Relaxed structures from a DFT study of the reaction WCl5 → WCl4* + Cl* (dissociative adsorption) on bare Ru(0001)

They can include metastable forms and reference structures, such as a clean host or a free molecule. Learned potentials proposed many of the starting structures, and made any amorphous part.

A slab (Cl5Ru64W, net moment 0.6 μB), relaxed in r2SCAN+rVV10 with the first 32 atoms held:
70
Lattice="10.788 0 0 -5.394 9.3427 0 0 0 27.5" pbc="T T F"
Ru 0 1.557 6
Ru 2.697 1.557 6
Ru 5.394 1.557 6
Ru 8.091 1.557 6
Ru -1.348 3.893 6
Ru 1.349 3.893 6
Ru 4.046 3.893 6
Ru 6.743 3.893 6
Ru -2.697 6.229 6
Ru 0 6.229 6
Ru 2.697 6.229 6
Ru 5.394 6.229 6
Ru -4.045 8.564 6
Ru -1.348 8.564 6
Ru 1.349 8.564 6
Ru 4.046 8.564 6
Ru 1.349 0.779 8.126
Ru 4.045 0.779 8.126
Ru 6.743 0.779 8.126
Ru 9.44 0.779 8.126
Ru 0 3.114 8.126
Ru 2.697 3.114 8.126
Ru 5.394 3.114 8.126
Ru 8.091 3.114 8.126
Ru -1.348 5.45 8.126
Ru 1.349 5.45 8.126
Ru 4.046 5.45 8.126
Ru 6.743 5.45 8.126
Ru -2.697 7.786 8.126
Ru 0 7.786 8.126
Ru 2.697 7.786 8.126
Ru 5.394 7.786 8.126
Ru 1.347 3.872 10.198
Ru 2.714 6.24 10.198
Ru 4.049 8.577 10.25
Ru -0.01 1.548 10.25
Ru 2.705 1.561 10.267
Ru 5.392 1.558 10.254
Ru 8.085 1.56 10.266
Ru -1.352 3.898 10.275
Ru 4.048 3.891 10.273
Ru 6.74 3.894 10.254
Ru -2.687 6.23 10.261
Ru -0.007 6.233 10.256
Ru 5.394 6.219 10.267
Ru -4.042 8.562 10.272
Ru -1.345 8.555 10.261
Ru 1.342 8.565 10.275
Ru 1.372 5.437 12.226
Ru 1.348 0.743 12.288
Ru 4.024 0.79 12.293
Ru 6.75 0.812 12.302
Ru 9.431 0.783 12.295
Ru 0.006 3.088 12.308
Ru 2.663 3.135 12.329
Ru 5.411 3.105 12.308
Ru 8.066 3.091 12.302
Ru 4.011 5.469 12.329
Ru 6.722 5.462 12.293
Ru -2.737 7.809 12.306
Ru 2.723 7.794 12.307
Ru 5.425 7.804 12.288
Ru -1.402 5.421 12.408
Ru -0.002 7.846 12.408
Cl 1.203 3.409 14.451
W 0.529 5.924 14.475
Cl 3.044 6.597 14.451
Cl -1.736 5.264 14.78
Cl -0.033 8.215 14.78
Cl 0.981 5.664 16.755

A slab (Cl5Ru64W, net moment 0.6 μB), relaxed in r2SCAN+rVV10 with the first 32 atoms held:
70
Lattice="10.788 0 0 -5.394 9.3427 0 0 0 27.5" pbc="T T F"
Ru 0 1.557 6
Ru 2.697 1.557 6
Ru 5.394 1.557 6
Ru 8.091 1.557 6
Ru -1.348 3.893 6
Ru 1.349 3.893 6
Ru 4.046 3.893 6
Ru 6.743 3.893 6
Ru -2.697 6.229 6
Ru 0 6.229 6
Ru 2.697 6.229 6
Ru 5.394 6.229 6
Ru -4.045 8.564 6
Ru -1.348 8.564 6
Ru 1.349 8.564 6
Ru 4.046 8.564 6
Ru 1.349 0.779 8.126
Ru 4.045 0.779 8.126
Ru 6.743 0.779 8.126
Ru 9.44 0.779 8.126
Ru 0 3.114 8.126
Ru 2.697 3.114 8.126
Ru 5.394 3.114 8.126
Ru 8.091 3.114 8.126
Ru -1.348 5.45 8.126
Ru 1.349 5.45 8.126
Ru 4.046 5.45 8.126
Ru 6.743 5.45 8.126
Ru -2.697 7.786 8.126
Ru 0 7.786 8.126
Ru 2.697 7.786 8.126
Ru 5.394 7.786 8.126
Ru 8.088 1.557 10.25
Ru 6.734 3.891 10.247
Ru 2.689 6.208 10.24
Ru 5.39 6.229 10.25
Ru -1.353 8.562 10.25
Ru 1.327 8.571 10.241
Ru 4.073 8.583 10.184
Ru -0.006 1.559 10.275
Ru 2.695 1.558 10.276
Ru 5.385 1.558 10.257
Ru -1.347 3.895 10.253
Ru 1.343 3.893 10.251
Ru 4.04 3.889 10.256
Ru -2.696 6.233 10.253
Ru 0.006 6.235 10.278
Ru -4.047 8.562 10.275
Ru 2.691 7.786 12.213
Ru 1.36 0.79 12.305
Ru 4.013 0.796 12.299
Ru 6.756 0.829 12.319
Ru 9.401 0.786 12.325
Ru -0.012 3.097 12.295
Ru 2.693 3.081 12.298
Ru 5.386 3.113 12.29
Ru 8.088 3.152 12.29
Ru -1.384 5.434 12.29
Ru 4.091 5.443 12.317
Ru 6.769 5.434 12.291
Ru -2.721 7.788 12.295
Ru 5.379 7.754 12.325
Ru 1.326 5.42 12.417
Ru -0.04 7.786 12.422
Cl 7.953 0.444 14.45
Cl 4.342 6.685 14.442
W 1.864 7.329 14.494
Cl 1.289 5.036 14.784
Cl -0.408 7.977 14.784
Cl 2.289 7.565 16.785

A slab (Cl5Ru64W, net moment 0.5 μB), relaxed in r2SCAN+rVV10 with the first 32 atoms held:
70
Lattice="10.788 0 0 -5.394 9.3427 0 0 0 27.5" pbc="T T F"
Ru 0 1.557 6
Ru 2.697 1.557 6
Ru 5.394 1.557 6
Ru 8.091 1.557 6
Ru -1.348 3.893 6
Ru 1.349 3.893 6
Ru 4.046 3.893 6
Ru 6.743 3.893 6
Ru -2.697 6.229 6
Ru 0 6.229 6
Ru 2.697 6.229 6
Ru 5.394 6.229 6
Ru -4.045 8.564 6
Ru -1.348 8.564 6
Ru 1.349 8.564 6
Ru 4.046 8.564 6
Ru 1.349 0.779 8.126
Ru 4.045 0.779 8.126
Ru 6.743 0.779 8.126
Ru 9.44 0.779 8.126
Ru 0 3.114 8.126
Ru 2.697 3.114 8.126
Ru 5.394 3.114 8.126
Ru 8.091 3.114 8.126
Ru -1.348 5.45 8.126
Ru 1.349 5.45 8.126
Ru 4.046 5.45 8.126
Ru 6.743 5.45 8.126
Ru -2.697 7.786 8.126
Ru 0 7.786 8.126
Ru 2.697 7.786 8.126
Ru 5.394 7.786 8.126
Ru 5.399 1.555 10.247
Ru -1.347 3.873 10.241
Ru 6.742 3.894 10.25
Ru -2.73 6.247 10.184
Ru 0.018 6.237 10.241
Ru -1.35 8.564 10.25
Ru 0.002 1.558 10.251
Ru 2.691 1.56 10.252
Ru 8.093 1.554 10.256
Ru 1.337 3.899 10.277
Ru 4.04 3.897 10.253
Ru 2.698 6.226 10.251
Ru 5.391 6.227 10.276
Ru -4.045 8.567 10.276
Ru 1.352 8.564 10.256
Ru 4.043 8.565 10.276
Ru -1.35 5.451 12.212
Ru 9.439 0.745 12.298
Ru 1.355 0.761 12.296
Ru 4.043 0.817 12.29
Ru 6.744 0.777 12.291
Ru 2.724 3.098 12.289
Ru 5.359 3.098 12.29
Ru 8.037 3.106 12.319
Ru 6.752 5.417 12.326
Ru 4.063 5.453 12.295
Ru -2.664 7.793 12.325
Ru -0.02 7.837 12.318
Ru 2.726 7.803 12.298
Ru 5.376 7.796 12.306
Ru 0.016 3.086 12.421
Ru 1.381 5.45 12.418
Cl 7.772 4.338 14.448
Cl -1.223 7.438 14.446
W -0.538 4.972 14.492
Cl 0.033 2.68 14.784
Cl 1.732 5.624 14.784
Cl -0.958 5.215 16.784

A slab (Cl5Ru64W, net moment 0.6 μB), relaxed in r2SCAN+rVV10 with the first 32 atoms held:
70
Lattice="10.788 0 0 -5.394 9.3427 0 0 0 27.5" pbc="T T F"
Ru 0 1.557 6
Ru 2.697 1.557 6
Ru 5.394 1.557 6
Ru 8.091 1.557 6
Ru -1.348 3.893 6
Ru 1.348 3.893 6
Ru 4.045 3.893 6
Ru 6.743 3.893 6
Ru -2.697 6.228 6
Ru 0 6.228 6
Ru 2.697 6.228 6
Ru 5.394 6.228 6
Ru -4.045 8.564 6
Ru -1.348 8.564 6
Ru 1.348 8.564 6
Ru 4.045 8.564 6
Ru 1.348 0.779 8.126
Ru 4.045 0.779 8.126
Ru 6.743 0.779 8.126
Ru 9.44 0.779 8.126
Ru 0 3.114 8.126
Ru 2.697 3.114 8.126
Ru 5.394 3.114 8.126
Ru 8.091 3.114 8.126
Ru -1.348 5.45 8.126
Ru 1.348 5.45 8.126
Ru 4.045 5.45 8.126
Ru 6.743 5.45 8.126
Ru -2.697 7.786 8.126
Ru 0 7.786 8.126
Ru 2.697 7.786 8.126
Ru 5.394 7.786 8.126
Ru 2.695 1.536 10.198
Ru 4.063 3.904 10.198
Ru 5.397 6.242 10.25
Ru -4.055 8.554 10.25
Ru -0.004 1.563 10.276
Ru 5.396 1.556 10.273
Ru 8.089 1.559 10.254
Ru -1.338 3.895 10.261
Ru 1.341 3.897 10.255
Ru 6.743 3.884 10.267
Ru -2.694 6.227 10.272
Ru 0.003 6.219 10.261
Ru 2.69 6.229 10.275
Ru -1.341 8.569 10.266
Ru 1.346 8.565 10.254
Ru 4.039 8.568 10.266
Ru 2.72 3.101 12.226
Ru 1.355 0.752 12.307
Ru 4.012 0.8 12.328
Ru 6.759 0.77 12.308
Ru 9.413 0.757 12.301
Ru 5.359 3.132 12.329
Ru 8.07 3.126 12.293
Ru -1.389 5.474 12.306
Ru 4.072 5.459 12.308
Ru 6.773 5.469 12.288
Ru -2.697 7.75 12.288
Ru -0.022 7.797 12.293
Ru 2.704 7.819 12.302
Ru 5.386 7.79 12.295
Ru -0.054 3.086 12.41
Ru 1.347 5.511 12.41
Cl 2.548 1.076 14.451
W 1.872 3.591 14.474
Cl 4.387 4.264 14.451
Cl -0.393 2.929 14.779
Cl 1.312 5.883 14.779
Cl 2.317 3.331 16.756

A slab (Cl5Ru64W), relaxed in r2SCAN+rVV10 with the first 32 atoms held:
70
Lattice="10.788 0 0 -5.394 9.3427 0 0 0 27.5" pbc="T T F"
Ru 0 1.557 6
Ru 2.697 1.557 6
Ru 5.394 1.557 6
Ru 8.091 1.557 6
Ru -1.348 3.893 6
Ru 1.349 3.893 6
Ru 4.046 3.893 6
Ru 6.743 3.893 6
Ru -2.697 6.229 6
Ru 0 6.229 6
Ru 2.697 6.229 6
Ru 5.394 6.229 6
Ru -4.045 8.564 6
Ru -1.348 8.564 6
Ru 1.349 8.564 6
Ru 4.046 8.564 6
Ru 1.349 0.779 8.126
Ru 4.045 0.779 8.126
Ru 6.743 0.779 8.126
Ru 9.44 0.779 8.126
Ru 0 3.114 8.126
Ru 2.697 3.114 8.126
Ru 5.394 3.114 8.126
Ru 8.091 3.114 8.126
Ru -1.348 5.45 8.126
Ru 1.349 5.45 8.126
Ru 4.046 5.45 8.126
Ru 6.743 5.45 8.126
Ru -2.697 7.786 8.126
Ru 0 7.786 8.126
Ru 2.697 7.786 8.126
Ru 5.394 7.786 8.126
Ru 1.344 3.888 10.245
Ru 4.049 3.897 10.21
Ru 2.7 6.221 10.248
Ru -4.048 8.555 10.243
Ru 1.342 8.57 10.242
Ru -0.003 1.566 10.272
Ru 2.694 1.565 10.254
Ru 5.376 1.552 10.266
Ru 8.09 1.553 10.26
Ru -1.36 3.897 10.254
Ru 6.746 3.892 10.259
Ru -2.695 6.231 10.266
Ru -0.009 6.228 10.251
Ru 5.383 6.233 10.256
Ru -1.364 8.576 10.276
Ru 4.047 8.571 10.253
Ru 1.291 0.725 12.35
Ru 6.763 0.82 12.292
Ru 9.406 0.778 12.29
Ru -0.029 3.118 12.35
Ru 5.413 3.14 12.292
Ru 8.068 3.109 12.293
Ru -1.393 5.447 12.292
Ru 4.066 5.423 12.296
Ru 1.361 5.466 12.298
Ru 6.733 5.451 12.296
Ru -2.728 7.738 12.306
Ru 5.391 7.75 12.284
Ru -0.001 7.764 12.299
Ru 2.685 7.787 12.313
Ru 4.079 0.769 12.396
Ru 2.722 3.163 12.36
Cl 1.344 7.002 14.236
W 2.423 2.192 14.439
Cl 1.308 0.017 14.654
Cl 4.448 0.948 14.789
Cl 0.188 3.087 14.786
Cl 3.154 3.749 15.951

A slab (Cl5Ru64W), relaxed in r2SCAN+rVV10 with the first 32 atoms held:
70
Lattice="10.788 0 0 -5.394 9.3427 0 0 0 27.5" pbc="T T F"
Ru 0 1.557 6
Ru 2.697 1.557 6
Ru 5.394 1.557 6
Ru 8.091 1.557 6
Ru -1.348 3.893 6
Ru 1.349 3.893 6
Ru 4.046 3.893 6
Ru 6.743 3.893 6
Ru -2.697 6.229 6
Ru 0 6.229 6
Ru 2.697 6.229 6
Ru 5.394 6.229 6
Ru -4.045 8.564 6
Ru -1.348 8.564 6
Ru 1.349 8.564 6
Ru 4.046 8.564 6
Ru 1.349 0.779 8.126
Ru 4.045 0.779 8.126
Ru 6.743 0.779 8.126
Ru 9.44 0.779 8.126
Ru 0 3.114 8.126
Ru 2.697 3.114 8.126
Ru 5.394 3.114 8.126
Ru 8.091 3.114 8.126
Ru -1.348 5.45 8.126
Ru 1.349 5.45 8.126
Ru 4.046 5.45 8.126
Ru 6.743 5.45 8.126
Ru -2.697 7.786 8.126
Ru 0 7.786 8.126
Ru 2.697 7.786 8.126
Ru 5.394 7.786 8.126
Ru -1.352 3.888 10.241
Ru 0.005 6.238 10.248
Ru 2.701 6.231 10.246
Ru -4.037 8.57 10.242
Ru 1.341 8.568 10.209
Ru -0.004 1.542 10.275
Ru 8.102 1.547 10.266
Ru 2.692 1.562 10.266
Ru 5.393 1.566 10.259
Ru 1.351 3.889 10.251
Ru 4.045 3.885 10.255
Ru 6.745 3.898 10.26
Ru -2.707 6.231 10.253
Ru 5.386 6.226 10.271
Ru -1.35 8.556 10.256
Ru 4.037 8.564 10.253
Ru 1.402 0.78 12.305
Ru 4.048 0.776 12.295
Ru 6.709 0.786 12.291
Ru 0.014 3.129 12.3
Ru 2.721 3.08 12.292
Ru 5.407 3.102 12.293
Ru 8.043 3.117 12.292
Ru -1.347 5.444 12.311
Ru 4.054 5.428 12.349
Ru 6.758 5.427 12.289
Ru 1.325 5.458 12.299
Ru -2.668 7.807 12.285
Ru 0.009 7.82 12.295
Ru 5.465 7.768 12.35
Ru 9.428 0.818 12.393
Ru 2.639 7.788 12.362
Cl 0.007 4.668 14.235
W 3.636 7.995 14.44
Cl 6.078 8.131 14.652
Cl 9.087 1.029 14.789
Cl 3.981 5.614 14.787
Cl 1.926 7.848 15.957

A slab (Cl5Ru64W, net moment 0.1 μB), relaxed in r2SCAN+rVV10 with the first 32 atoms held:
70
Lattice="10.788 0 0 -5.394 9.3427 0 0 0 27.5" pbc="T T F"
Ru 0 1.557 6
Ru 2.697 1.557 6
Ru 5.394 1.557 6
Ru 8.091 1.557 6
Ru -1.348 3.893 6
Ru 1.349 3.893 6
Ru 4.046 3.893 6
Ru 6.743 3.893 6
Ru -2.697 6.229 6
Ru 0 6.229 6
Ru 2.697 6.229 6
Ru 5.394 6.229 6
Ru -4.045 8.564 6
Ru -1.348 8.564 6
Ru 1.349 8.564 6
Ru 4.046 8.564 6
Ru 1.349 0.779 8.126
Ru 4.045 0.779 8.126
Ru 6.743 0.779 8.126
Ru 9.44 0.779 8.126
Ru 0 3.114 8.126
Ru 2.697 3.114 8.126
Ru 5.394 3.114 8.126
Ru 8.091 3.114 8.126
Ru -1.348 5.45 8.126
Ru 1.349 5.45 8.126
Ru 4.046 5.45 8.126
Ru 6.743 5.45 8.126
Ru -2.697 7.786 8.126
Ru 0 7.786 8.126
Ru 2.697 7.786 8.126
Ru 5.394 7.786 8.126
Ru 5.39 1.559 10.231
Ru 1.344 3.886 10.236
Ru -2.696 6.235 10.247
Ru 2.692 6.229 10.212
Ru 1.353 8.566 10.248
Ru 4.044 8.565 10.237
Ru 8.09 1.549 10.265
Ru -0.001 1.563 10.259
Ru 2.702 1.552 10.273
Ru -1.362 3.891 10.264
Ru 4.054 3.89 10.265
Ru 6.741 3.891 10.253
Ru 0.004 6.246 10.268
Ru 5.386 6.238 10.256
Ru -4.046 8.56 10.262
Ru -1.344 8.567 10.267
Ru 1.36 0.743 12.284
Ru 4.021 0.793 12.305
Ru 9.448 0.786 12.348
Ru 0.004 3.13 12.307
Ru 2.699 3.115 12.32
Ru 5.385 3.141 12.284
Ru 8.077 3.149 12.289
Ru 1.361 5.418 12.294
Ru -1.392 5.451 12.283
Ru 4.066 5.477 12.288
Ru 6.739 5.457 12.299
Ru -2.722 7.793 12.296
Ru 5.4 7.765 12.301
Ru 6.719 0.851 12.359
Ru 2.732 7.744 12.363
Ru -0.046 7.762 12.396
Cl 1.348 3.865 14.245
W 2.039 8.522 14.434
Cl 6.07 1.225 14.649
Cl 9.317 0.676 14.789
Cl -0.04 7.392 14.798
Cl 3.028 7.113 15.947

A slab (Cl5Ru64W), relaxed in r2SCAN+rVV10 with the first 32 atoms held:
70
Lattice="10.788 0 0 -5.394 9.3427 0 0 0 27.5" pbc="T T F"
Ru 0 1.557 6
Ru 2.697 1.557 6
Ru 5.394 1.557 6
Ru 8.091 1.557 6
Ru -1.348 3.893 6
Ru 1.348 3.893 6
Ru 4.045 3.893 6
Ru 6.743 3.893 6
Ru -2.697 6.228 6
Ru 0 6.228 6
Ru 2.697 6.228 6
Ru 5.394 6.228 6
Ru -4.045 8.564 6
Ru -1.348 8.564 6
Ru 1.348 8.564 6
Ru 4.045 8.564 6
Ru 1.348 0.779 8.126
Ru 4.045 0.779 8.126
Ru 6.743 0.779 8.126
Ru 9.44 0.779 8.126
Ru 0 3.114 8.126
Ru 2.697 3.114 8.126
Ru 5.394 3.114 8.126
Ru 8.091 3.114 8.126
Ru -1.348 5.45 8.126
Ru 1.348 5.45 8.126
Ru 4.045 5.45 8.126
Ru 6.743 5.45 8.126
Ru -2.697 7.786 8.126
Ru 0 7.786 8.126
Ru 2.697 7.786 8.126
Ru 5.394 7.786 8.126
Ru -1.354 3.884 10.248
Ru 1.339 3.89 10.234
Ru 0.01 6.238 10.243
Ru 2.693 6.228 10.246
Ru -4.037 8.572 10.213
Ru 1.337 8.574 10.206
Ru -0.006 1.55 10.283
Ru 8.097 1.544 10.263
Ru 2.707 1.568 10.253
Ru 5.398 1.567 10.261
Ru 4.05 3.889 10.26
Ru 6.741 3.892 10.26
Ru -2.696 6.228 10.262
Ru 5.391 6.251 10.27
Ru 4.044 8.549 10.263
Ru -1.345 8.556 10.254
Ru 1.382 0.763 12.289
Ru 4.087 0.787 12.278
Ru 6.703 0.788 12.298
Ru 0.004 3.123 12.304
Ru 2.696 3.113 12.309
Ru 5.412 3.097 12.289
Ru 8.066 3.129 12.291
Ru 1.332 5.437 12.319
Ru 6.77 5.426 12.292
Ru -1.36 5.455 12.28
Ru 4.082 5.457 12.331
Ru -2.675 7.777 12.308
Ru -0.016 7.79 12.296
Ru 9.424 0.821 12.395
Ru 2.562 7.765 12.379
Ru 5.494 7.764 12.424
Cl 1.34 3.864 14.236
W 3.714 8.019 14.288
Cl -3.874 8.61 14.274
Cl 4.398 5.727 14.739
Cl 9.307 0.976 14.811
Cl 2.403 7.73 16.178
